Relaxed crystal structures

Mn3Co3SiP2 (P-6), relaxed in PBE:
{"group": "P-6", "cell": {"a": 5.885, "c": 3.458}, "sites": [["Co", "3j", 0.2538, 0.009, 0], ["Mn", "3k", 0.5925, 0.0039, 0.5], ["Si", "1c", "1/3", "2/3", 0], ["P", "1e", "2/3", "1/3", 0], ["P", "1b", 0, 0, 0.5]]}

Mn3Co2NiP3 (Amm2), relaxed in PBE:
{"group": "Amm2", "cell": {"a": 3.442, "b": 10.098, "c": 5.876}, "sites": [["Ni", "2a", 0, 0, 0.258], ["Co", "4d", 0, 0.1285, 0.872], ["Mn", "2b", 0.5, 0, 0.5947], ["Mn", "4e", 0.5, 0.3004, 0.7062], ["P", "4d", 0, 0.3315, 0.0049], ["P", "2b", 0.5, 0, 0.991]]}

MnCo2RhP2 (Pmn21), relaxed in PBE:
{"group": "Pmn2_1", "cell": {"a": 3.569, "b": 5.902, "c": 6.657}, "sites": [["Mn", "2a", 0, 0.7752, 0.667], ["Rh", "2a", 0, 0.2824, 0.8396], ["Co", "2a", 0, 0.8926, 0.063], ["Co", "2a", 0, 0.3892, 0.4279], ["P", "2a", 0, 0.5225, 0.1216], ["P", "2a", 0, 0.0168, 0.375]]}
